Relaxed structures: Im-3m Mo(100) on P42/mnm SnO2(100)

3 cells of Mo(100) on 2 of SnO2(100), with [001] along [001]; the film is strained by +1.8% and +0.6% in the plane and −0.7% along its normal. The learned potential PET-MAD placed the film on the substrate, for up to three pairs of terminations. DFT then relaxed up to 6 Å on each side of the interface, with the rest of the substrate held and the rest of the film rigid, and the same atoms of each slab alone.

The interface (Mo24O32Sn16), relaxed in r2SCAN+rVV10:
72
Lattice="3.2048 0 0 0 9.5039 0 0 0 44.8" pbc="T T F"
O 3.204 1.725 6.875
O 3.204 6.477 6.875
Sn 1.601 2.321 7.91
Sn 1.601 7.073 7.91
O 0 3.425 8.769
O 0 8.177 8.769
O 1.601 0.973 9.427
O 1.601 5.725 9.427
Sn 3.203 0.005 10.312
Sn 3.203 4.757 10.312
O 1.601 3.822 11.219
O 1.601 8.574 11.219
O 0 1.451 11.771
O 0 6.203 11.771
Sn 1.602 2.376 12.683
Sn 1.602 7.128 12.683
O 0 3.3 13.607
O 0 8.052 13.607
O 1.602 0.923 14.136
O 1.602 5.676 14.136
Sn 0 0 15.059
Sn 0 4.752 15.059
O 1.602 3.828 15.983
O 1.602 8.58 15.983
O 0 1.452 16.512
O 0 6.204 16.512
Sn 1.602 2.376 17.435
Sn 1.602 7.128 17.435
O 0 3.3 18.359
O 0 8.052 18.359
O 1.602 0.923 18.888
O 1.602 5.676 18.888
Sn 0 0 19.811
Sn 0 4.752 19.811
O 1.599 3.853 20.761
O 1.6 8.604 20.772
O 3.193 1.478 21.225
O 3.193 6.232 21.247
Sn 1.588 2.365 22.162
Sn 1.59 7.123 22.187
O 3.188 3.207 23.177
O 3.193 7.973 23.212
O 1.579 0.836 23.539
O 1.564 5.561 23.54
Sn 3.177 0.038 24.563
Sn 3.161 4.768 24.558
O 1.872 7.197 25.851
O 2.113 2.339 26.715
Mo 0.448 7.161 27.033
Mo 3.201 0.685 27.305
Mo 3.14 4.104 27.286
Mo 1.707 5.542 28.719
Mo 1.732 8.735 28.741
Mo 1.692 2.392 28.767
Mo 0.08 7.145 30.319
Mo 0.098 0.824 30.361
Mo 0.092 3.961 30.356
Mo 1.682 2.392 31.863
Mo 1.714 5.56 31.852
Mo 1.716 8.727 31.859
Mo 0.087 0.809 33.447
Mo 0.087 3.977 33.447
Mo 0.087 7.145 33.447
Mo 1.692 2.394 34.965
Mo 1.692 5.562 34.965
Mo 1.692 8.73 34.965
Mo 0.09 0.81 36.615
Mo 0.09 3.978 36.615
Mo 0.09 7.146 36.615
Mo 1.698 2.399 37.938
Mo 1.698 5.567 37.938
Mo 1.698 8.735 37.938

The strained slab of Im-3m Mo(100) alone (Mo24), relaxed in r2SCAN+rVV10:
24
Lattice="3.2048 0 0 0 9.5039 0 0 0 24" pbc="T T F"
Mo 0.037 0.819 6.729
Mo 0.037 3.987 6.729
Mo 0.037 7.155 6.729
Mo 1.636 2.401 8.072
Mo 1.636 5.569 8.072
Mo 1.636 8.737 8.072
Mo 0.034 0.818 9.697
Mo 0.034 3.986 9.697
Mo 0.034 7.154 9.697
Mo 1.635 2.401 11.205
Mo 1.635 5.569 11.205
Mo 1.635 8.737 11.205
Mo 0.032 0.817 12.794
Mo 0.032 3.985 12.794
Mo 0.032 7.153 12.794
Mo 1.637 2.403 14.312
Mo 1.637 5.571 14.312
Mo 1.637 8.739 14.312
Mo 0.035 0.818 15.961
Mo 0.035 3.986 15.961
Mo 0.035 7.154 15.961
Mo 1.644 2.408 17.285
Mo 1.644 5.576 17.285
Mo 1.644 8.744 17.285
